Relaxed structures from a DFT study of As on Ga's site at the Ga core of the Frank partial of vacancy type in GaAs (F-43m)

They can include metastable forms and reference structures, such as a clean host or a free molecule. Learned potentials proposed many of the starting structures, and made any amorphous part.

The defect in the dipole's cell (As309Ga307), relaxed in r2SCAN:
616
Lattice="21.3215 -21.2769 -1.8854 20.0624 21.2769 1.9412 0 0 16.0337" pbc="T T T"
As 23.976 -11.863 0.046
Ga 26.296 -11.022 0.023
As 26.304 -8.559 0.021
Ga 21.702 -7.747 0.042
Ga 28.556 -7.58 -0.003
As 33.083 -7.472 0.019
Ga 7.865 -6.641 0.046
As 21.703 -5.304 0.036
As 28.5 -5.151 -0.03
Ga 23.997 -4.525 0.004
As 7.914 -4.171 0.033
Ga 10.277 -3.617 -0.032
Ga 3.356 -2.955 0.034
As 24.073 -2.095 -0.027
As 3.499 -0.47 0.045
As 19.111 -18.339 0.1
Ga 21.498 -17.574 0.098
As 21.588 -15.11 0.074
Ga 23.945 -14.328 0.059
Ga 16.961 -14.083 0.082
As 17.008 -11.623 0.072
Ga 19.353 -10.939 0.063
Ga 12.429 -10.402 0.081
As 19.381 -8.492 0.057
As 12.445 -7.947 0.09
Ga 14.813 -7.388 0.057
Ga 35.281 -6.268 0.057
As 14.845 -4.957 0.057
Ga 17.19 -4.327 0.06
Ga 30.574 -3.893 0.113
As 35.291 -3.739 0.057
Ga 37.648 -2.851 0.063
As 17.245 -1.909 0.084
Ga 19.56 -1.173 0.061
Ga 12.699 -0.594 0.09
As 37.721 -0.355 0.058
As 30.507 0.501 0.13
Ga 14.954 2.116 0.21
As 12.598 1.738 0.864
As 29.889 -1.67 1.111
As 27.515 -1.974 1.848
Ga 9.473 7.572 1.785
As 7.36 6.188 1.937
As 14.095 7.653 1.921
As 9.532 10.032 1.875
Ga 11.692 11.32 1.901
Ga 27.46 -14.284 2.033
As 27.474 -11.779 2.036
Ga 29.683 -10.614 2.013
As 22.84 -8.582 2.045
As 29.756 -8.149 2.03
Ga 25.149 -7.766 2.027
Ga 31.925 -6.864 2.047
As 25.121 -5.315 2.018
Ga 20.612 -4.447 2.048
Ga 27.381 -4.424 1.981
As 4.506 -3.835 2.036
Ga 6.894 -3.166 2.036
As 20.71 -2.013 2.049
Ga 23.028 -1.25 2.024
As 7.172 -0.652 2.023
Ga 4.814 0.32 2.023
Ga 31.946 1.132 2.05
As 22.986 1.177 2.033
Ga 25.294 1.939 2.019
As 4.97 2.822 2.012
Ga 7.376 3.61 2.017
As 32.192 3.578 2.027
Ga 34.58 4.069 2.034
As 25.307 4.349 2.018
As 18.538 4.523 2.038
Ga 27.654 4.912 2.026
Ga 20.826 5.302 2.02
As 34.669 6.546 2.021
As 27.727 7.349 2.01
As 20.847 7.741 1.991
Ga 30.101 7.867 2.017
Ga 23.162 8.476 1.996
Ga 16.339 8.582 1.961
As 30.123 10.323 2.005
As 23.189 10.921 1.984
As 16.311 11.024 1.952
Ga 25.528 11.6 1.993
Ga 18.615 11.865 1.966
As 25.563 14.049 1.982
As 18.64 14.322 1.96
Ga 20.98 15.104 1.97
As 21.047 17.564 1.964
As 22.683 -18.403 2.107
Ga 17.945 -17.484 2.103
As 25.12 -15.142 2.067
As 18.069 -15.004 2.086
Ga 20.429 -14.271 2.08
As 20.483 -11.808 2.067
As 13.551 -11.325 2.076
Ga 22.818 -11.04 2.053
Ga 15.904 -10.707 2.076
As 15.926 -8.258 2.073
As 8.958 -7.567 2.058
Ga 18.273 -7.615 2.063
Ga 11.307 -6.963 2.065
As 18.298 -5.18 2.064
As 11.322 -4.48 2.069
As 31.946 -4.38 2.079
Ga 13.73 -4.113 2.062
Ga 34.072 -2.956 2.059
As 13.702 -1.718 2.069
Ga 16.08 -1.076 2.072
As 34.072 -0.294 2.056
Ga 38.96 0.458 2.06
As 16.255 1.315 2.084
Ga 18.523 2.094 2.052
Ga 13.994 5.26 2.123
As 11.569 4.747 2.534
As 12.742 1.499 3.38
Ga 30.178 -1.628 3.592
As 10.85 6.885 3.66
Ga 12.899 8.278 3.902
As 12.893 10.71 3.922
As 15.153 14.247 3.949
Ga 26.282 -11.022 4.041
As 26.292 -8.556 4.039
As 12.448 -7.934 4.047
Ga 28.52 -7.532 4.026
As 21.724 -5.296 4.049
As 28.474 -5.117 4.032
Ga 24.026 -4.518 4.043
Ga 3.356 -2.959 4.032
As 24.199 -2.088 4.017
Ga 19.563 -1.167 4.036
As 3.504 -0.474 4.003
Ga 1.167 0.4 4.001
Ga 35.371 0.523 4.049
As 26.422 1.155 4.03
Ga 21.862 2.017 4.039
Ga 15.04 2.111 4.019
As 8.553 2.615 4.045
As 35.625 3.059 4.046
Ga 3.751 3.656 3.998
As 21.916 4.451 4.03
Ga 24.225 5.185 4.038
Ga 17.432 5.346 4.039
As 31.216 6.958 4.032
Ga 33.583 7.494 4.03
As 24.274 7.616 4
As 17.44 7.779 3.984
Ga 26.613 8.269 3.992
Ga 19.736 8.585 3.996
As 26.643 10.704 3.991
As 19.751 11.034 3.977
Ga 29.015 11.251 4.006
Ga 15.133 11.768 3.954
Ga 22.077 11.795 3.985
As 22.122 14.253 3.976
Ga 24.475 14.967 3.987
Ga 17.471 15.129 3.962
As 17.508 17.599 3.957
Ga 19.876 18.401 3.963
As 19.975 20.878 3.954
As 19.112 -18.339 4.111
Ga 21.499 -17.578 4.112
As 21.586 -15.113 4.088
Ga 23.942 -14.333 4.075
Ga 16.954 -14.094 4.088
As 23.968 -11.866 4.06
As 17.008 -11.631 4.077
Ga 19.354 -10.94 4.072
Ga 12.437 -10.387 4.065
As 19.388 -8.49 4.065
Ga 21.712 -7.743 4.054
As 33.094 -7.497 4.064
Ga 14.813 -7.366 4.083
Ga 7.857 -6.637 4.063
Ga 35.284 -6.272 4.066
As 14.837 -4.93 4.089
Ga 17.188 -4.321 4.068
As 7.898 -4.164 4.065
Ga 30.588 -3.93 4.088
As 35.292 -3.739 4.065
Ga 37.648 -2.847 4.073
As 17.247 -1.903 4.053
Ga 26.517 -1.219 4.089
Ga 12.702 -0.786 4.127
As 37.719 -0.35 4.063
Ga 8.245 0.113 4.147
As 30.651 0.633 4.07
As 19.562 1.264 4.08
As 28.755 4.115 4.053
As 15.17 4.504 4.082
Ga 31.138 4.506 4.066
Ga 10.265 -3.642 4.175
Ga 11.027 3.092 4.247
As 10.347 -1.222 4.811
Ga 28.615 1.827 4.83
Ga 9.559 7.33 5.784
As 9.597 9.88 5.829
As 7.348 6.151 5.899
As 13.995 7.523 5.936
Ga 11.696 11.29 5.935
Ga 27.495 -14.305 6.045
As 27.489 -11.797 6.032
Ga 29.714 -10.658 5.951
As 29.77 -8.177 5.998
Ga 25.147 -7.757 6.047
As 4.469 -3.85 6.045
As 20.675 -2.022 6.038
Ga 22.998 -1.263 6.014
Ga 4.666 0.341 6.033
As 22.954 1.166 6.032
Ga 25.238 1.904 6.036
As 4.952 2.824 6.001
Ga 7.376 3.603 6.017
As 25.348 4.336 6.023
Ga 27.677 5.056 6.032
Ga 20.809 5.293 6.034
As 34.66 6.526 6.036
As 27.713 7.454 6.018
As 20.858 7.735 5.996
Ga 30.106 7.892 6.03
Ga 16.251 8.514 5.979
Ga 23.17 8.478 6.002
As 30.132 10.342 6.016
As 23.189 10.92 5.991
As 16.285 10.978 5.963
Ga 25.534 11.581 6.001
Ga 18.594 11.843 5.976
As 25.562 14.035 5.994
As 18.63 14.306 5.968
Ga 20.972 15.096 5.976
As 21.046 17.559 5.968
As 22.693 -18.403 6.12
Ga 17.94 -17.486 6.113
As 25.138 -15.144 6.075
As 18.062 -15.007 6.096
Ga 20.422 -14.273 6.089
As 20.479 -11.81 6.077
As 13.537 -11.313 6.083
Ga 22.813 -11.038 6.064
Ga 15.898 -10.726 6.081
As 22.84 -8.581 6.059
As 15.924 -8.282 6.075
As 8.971 -7.574 6.066
Ga 18.269 -7.624 6.07
Ga 11.356 -7.091 6.079
Ga 31.902 -6.803 6.055
As 25.142 -5.31 6.051
As 18.291 -5.19 6.067
As 11.407 -4.663 6.082
Ga 20.605 -4.455 6.052
Ga 27.389 -4.361 6.078
As 31.91 -4.296 6.086
Ga 13.742 -4.01 6.095
Ga 6.835 -3.166 6.066
Ga 34.08 -2.957 6.07
As 27.711 -1.955 6.128
As 13.849 -1.566 6.132
Ga 16.197 -1.031 6.07
As 6.923 -0.635 6.084
As 34.15 -0.333 6.069
Ga 38.968 0.456 6.068
Ga 31.99 0.918 6.102
As 16.053 1.371 6.125
Ga 18.386 2.11 6.067
As 32.175 3.448 6.063
Ga 34.546 4.042 6.052
As 18.507 4.536 6.063
Ga 13.898 5.075 6.068
As 12.107 3.434 6.381
As 10.379 -1.187 7.338
Ga 28.608 1.809 7.304
As 10.706 6.863 7.84
Ga 12.836 8.192 7.939
As 12.884 10.651 7.944
Ga 26.289 -11.035 8.043
As 26.293 -8.579 8.044
Ga 28.542 -7.614 8.027
As 28.528 -5.212 8.037
As 7.914 -4.169 8.05
Ga 10.277 -3.616 7.984
Ga 29.533 -1.703 7.98
Ga 26.316 -1.271 8.023
Ga 19.548 -1.171 8.05
Ga 8.333 0.209 7.962
Ga 1.164 0.401 8.041
As 26.387 1.123 8.033
As 19.567 1.259 8.036
Ga 21.866 2.015 8.037
As 8.586 2.823 8.044
Ga 3.77 3.656 8.007
As 28.735 4.113 8.021
As 21.922 4.45 8.029
Ga 31.122 4.487 8.047
Ga 24.227 5.188 8.008
As 31.209 6.943 8.033
Ga 33.571 7.498 8.034
As 24.27 7.619 8.011
As 17.447 7.78 7.98
Ga 26.61 8.268 8.039
Ga 19.741 8.584 7.989
As 26.639 10.702 8.018
As 19.749 11.031 7.982
Ga 29.01 11.247 8.019
Ga 15.116 11.752 7.961
Ga 22.074 11.792 7.991
As 15.149 14.24 7.96
As 22.112 14.247 7.984
Ga 24.461 14.956 7.992
Ga 17.468 15.127 7.97
As 17.511 17.599 7.964
Ga 19.883 18.403 7.971
As 20 20.882 7.962
As 19.108 -18.342 8.118
Ga 21.494 -17.577 8.116
As 21.584 -15.115 8.092
Ga 23.941 -14.334 8.077
Ga 16.943 -14.103 8.099
As 23.97 -11.872 8.064
As 16.998 -11.638 8.089
Ga 19.344 -10.949 8.081
Ga 12.427 -10.406 8.099
As 19.375 -8.501 8.075
As 12.443 -7.95 8.108
Ga 21.696 -7.754 8.064
As 33.081 -7.467 8.063
Ga 14.811 -7.391 8.074
Ga 7.864 -6.639 8.063
Ga 35.28 -6.266 8.076
As 21.698 -5.312 8.06
As 14.842 -4.959 8.072
Ga 23.994 -4.537 8.053
Ga 17.187 -4.328 8.072
Ga 30.566 -3.865 8.079
As 35.291 -3.738 8.08
Ga 3.355 -2.956 8.051
Ga 37.647 -2.851 8.081
As 24.048 -2.106 8.052
As 17.235 -1.909 8.083
Ga 12.698 -0.593 8.102
As 3.499 -0.47 8.062
As 37.723 -0.355 8.077
As 30.541 0.492 8.05
Ga 35.377 0.513 8.079
As 35.624 3.047 8.054
As 15.109 4.523 8.114
Ga 17.386 5.35 8.072
Ga 14.951 2.119 8.223
Ga 10.73 4.356 8.159
As 12.597 1.739 8.879
Ga 9.473 7.573 9.798
As 14.094 7.655 9.946
As 9.533 10.031 9.886
Ga 11.691 11.325 9.934
Ga 27.461 -14.287 10.049
Ga 29.691 -10.626 10.029
As 29.77 -8.167 10.044
Ga 25.149 -7.758 10.048
As 25.153 -5.309 10.045
Ga 27.415 -4.369 10.027
As 27.716 -1.941 10.02
Ga 22.919 -1.243 10.03
As 7.174 -0.651 10.04
Ga 4.815 0.32 10.039
As 22.979 1.183 10.046
Ga 25.296 1.951 10.038
As 4.97 2.821 10.028
Ga 7.376 3.61 10.033
As 25.295 4.358 10.033
Ga 27.641 4.917 10.043
Ga 20.825 5.303 10.032
As 7.361 6.187 9.952
As 34.649 6.514 10.038
As 27.724 7.352 10.029
As 20.845 7.742 10.005
Ga 30.101 7.857 10.041
Ga 23.159 8.48 10.01
Ga 16.34 8.582 9.979
As 30.122 10.316 10.025
As 23.188 10.924 10
As 16.31 11.024 9.971
Ga 25.528 11.601 10.011
Ga 18.615 11.865 9.984
As 25.563 14.049 9.999
As 18.639 14.322 9.978
Ga 20.979 15.104 9.988
As 21.046 17.564 9.982
As 22.683 -18.405 10.123
Ga 17.936 -17.491 10.121
As 25.12 -15.145 10.083
As 18.06 -15.013 10.103
Ga 20.422 -14.277 10.097
As 20.477 -11.814 10.084
As 27.476 -11.786 10.053
As 13.54 -11.345 10.092
Ga 22.814 -11.043 10.07
Ga 15.892 -10.723 10.092
As 22.84 -8.586 10.064
As 15.915 -8.272 10.089
As 8.956 -7.566 10.074
Ga 18.261 -7.627 10.079
Ga 11.306 -6.964 10.082
Ga 31.899 -6.785 10.065
As 18.28 -5.191 10.079
As 11.32 -4.48 10.085
Ga 20.591 -4.456 10.062
As 31.903 -4.281 10.074
Ga 13.728 -4.114 10.078
As 4.506 -3.835 10.053
Ga 6.894 -3.165 10.053
Ga 34.062 -2.939 10.076
As 20.632 -2.019 10.055
As 13.698 -1.718 10.082
Ga 16.075 -1.076 10.079
As 34.072 -0.312 10.069
Ga 38.957 0.455 10.079
Ga 31.872 0.975 10.066
As 16.252 1.315 10.096
Ga 18.519 2.093 10.062
As 32.154 3.462 10.059
Ga 34.537 4.027 10.054
As 18.537 4.523 10.051
Ga 13.995 5.261 10.144
As 11.569 4.75 10.553
As 12.743 1.5 11.395
As 10.848 6.89 11.677
Ga 12.897 8.283 11.928
Ga 28.516 -7.585 12.033
As 28.514 -5.195 12.026
Ga 23.988 -4.541 12.038
Ga 30.545 -3.841 12.044
Ga 3.356 -2.959 12.049
As 24.018 -2.112 12.012
Ga 26.287 -1.291 12.011
As 3.505 -0.474 12.02
Ga 1.167 0.398 12.018
As 26.379 1.107 12.037
Ga 21.847 2.022 12.047
Ga 15.041 2.107 12.035
Ga 3.751 3.654 12.014
As 21.909 4.456 12.045
Ga 24.216 5.197 12.049
As 31.205 6.912 12.049
Ga 33.566 7.47 12.045
As 24.269 7.625 12.016
As 17.441 7.777 12.002
Ga 26.611 8.267 12.012
Ga 19.737 8.584 12.013
As 12.889 10.718 11.953
As 26.642 10.703 12.009
As 19.751 11.033 11.994
Ga 29.013 11.251 12.021
Ga 15.132 11.771 11.974
Ga 22.077 11.795 12.003
As 15.15 14.249 11.97
As 22.122 14.252 11.994
Ga 24.475 14.968 12.004
Ga 17.468 15.129 11.981
As 17.505 17.598 11.976
Ga 19.874 18.4 11.982
As 19.974 20.877 11.973
As 19.111 -18.342 12.126
Ga 21.497 -17.581 12.127
As 21.582 -15.118 12.103
Ga 23.938 -14.339 12.09
Ga 16.935 -14.117 12.105
As 23.962 -11.875 12.076
As 16.993 -11.65 12.093
Ga 19.34 -10.956 12.088
Ga 26.275 -11.037 12.056
Ga 12.433 -10.394 12.079
As 26.283 -8.579 12.052
As 19.371 -8.507 12.081
As 12.444 -7.94 12.062
Ga 21.693 -7.76 12.067
Ga 14.807 -7.372 12.099
As 33.066 -7.444 12.084
Ga 7.857 -6.636 12.079
Ga 35.276 -6.261 12.084
As 21.693 -5.319 12.061
As 14.829 -4.936 12.106
Ga 17.178 -4.327 12.084
As 7.899 -4.163 12.082
As 35.281 -3.736 12.082
Ga 37.64 -2.85 12.091
As 17.218 -1.908 12.072
Ga 29.479 -1.7 12.081
Ga 19.523 -1.164 12.053
Ga 12.706 -0.785 12.145
As 37.711 -0.354 12.081
As 30.529 0.47 12.074
Ga 35.36 0.514 12.062
As 19.549 1.266 12.094
As 8.554 2.616 12.062
As 35.613 3.043 12.063
As 28.724 4.089 12.068
Ga 31.112 4.444 12.08
As 15.173 4.499 12.1
Ga 17.434 5.344 12.057
Ga 10.267 -3.641 12.192
Ga 8.247 0.113 12.164
Ga 11.027 3.093 12.264
As 10.351 -1.222 12.83
Ga 28.595 1.789 12.804
Ga 9.559 7.331 13.804
As 27.654 -1.958 13.909
As 7.349 6.151 13.917
As 9.601 9.883 13.851
As 27.49 -11.796 14.049
Ga 29.718 -10.66 13.975
As 29.778 -8.175 14.016
As 25.134 -5.316 14.042
Ga 27.375 -4.36 13.984
Ga 22.921 -1.26 14.023
Ga 4.667 0.341 14.049
As 22.927 1.169 14.044
Ga 25.205 1.918 14.01
As 4.953 2.824 14.018
Ga 7.377 3.603 14.035
As 25.334 4.344 14.032
As 27.71 7.441 14.036
As 13.998 7.518 13.953
As 20.858 7.734 14.015
Ga 30.101 7.885 14.034
Ga 16.253 8.513 13.996
Ga 23.17 8.479 14.022
As 30.128 10.336 14.027
As 23.189 10.921 14.01
As 16.287 10.977 13.98
Ga 11.683 11.327 13.956
Ga 25.533 11.581 14.018
Ga 18.595 11.842 13.994
As 25.562 14.036 14.011
As 18.631 14.305 13.985
Ga 20.973 15.095 13.993
As 21.046 17.558 13.985
As 22.694 -18.403 14.136
Ga 17.943 -17.487 14.126
As 25.138 -15.144 14.092
As 18.062 -15.008 14.112
Ga 20.422 -14.274 14.104
Ga 27.495 -14.305 14.063
As 20.477 -11.812 14.093
As 13.534 -11.316 14.097
Ga 22.811 -11.041 14.08
Ga 15.895 -10.729 14.096
As 22.836 -8.585 14.072
As 15.919 -8.286 14.091
Ga 25.144 -7.761 14.054
As 8.971 -7.575 14.081
Ga 18.263 -7.629 14.086
Ga 11.355 -7.092 14.095
Ga 31.874 -6.737 14.077
As 18.28 -5.195 14.084
As 11.407 -4.664 14.1
Ga 20.591 -4.46 14.065
As 31.855 -4.187 14.095
Ga 13.742 -4.011 14.114
As 4.47 -3.85 14.062
Ga 6.836 -3.166 14.083
Ga 34.077 -2.94 14.089
As 20.621 -2.027 14.06
Ga 16.198 -1.034 14.101
As 6.924 -0.635 14.101
As 34.141 -0.344 14.089
Ga 38.965 0.454 14.084
Ga 31.915 0.785 14.084
As 16.053 1.369 14.144
Ga 18.386 2.108 14.087
As 32.133 3.359 14.087
Ga 34.511 3.997 14.071
As 18.508 4.534 14.082
Ga 27.669 5.039 14.051
Ga 13.9 5.07 14.085
Ga 20.809 5.292 14.054
As 34.637 6.491 14.051
As 13.85 -1.567 14.155
As 12.107 3.432 14.398
Ga 28.564 1.786 15.28
As 10.379 -1.187 15.357
Ga 26.334 -1.228 15.851
As 10.705 6.863 15.859
Ga 12.835 8.193 15.948
As 12.884 10.653 15.948
Ga 8.333 0.209 15.98
As 26.348 1.146 16.013
Ga 3.771 3.656 16.024
As 28.736 4.084 16.038
Ga 31.115 4.501 16.037
Ga 24.228 5.184 16.029
As 31.204 6.951 16.038
Ga 33.569 7.495 16.045
As 24.271 7.615 16.031
As 17.449 7.779 15.997
Ga 19.743 8.583 16.008
As 26.639 10.699 16.033
As 19.751 11.03 16
Ga 29.009 11.246 16.031
Ga 15.116 11.754 15.976
Ga 22.075 11.791 16.01
As 15.149 14.241 15.973
As 22.113 14.246 16.002
Ga 24.462 14.957 16.008
Ga 17.468 15.126 15.985
As 17.51 17.598 15.98
Ga 19.883 18.403 15.987
As 19.999 20.881 15.978
Ga 1.164 0.401 16.056
Ga 35.375 0.514 16.103
As 19.566 1.258 16.06
Ga 21.864 2.014 16.058
As 8.585 2.823 16.062
As 35.627 3.045 16.071
As 21.923 4.448 16.052
As 15.112 4.519 16.13
Ga 17.388 5.348 16.091
Ga 26.611 8.265 16.054
Ga 10.73 4.356 16.175
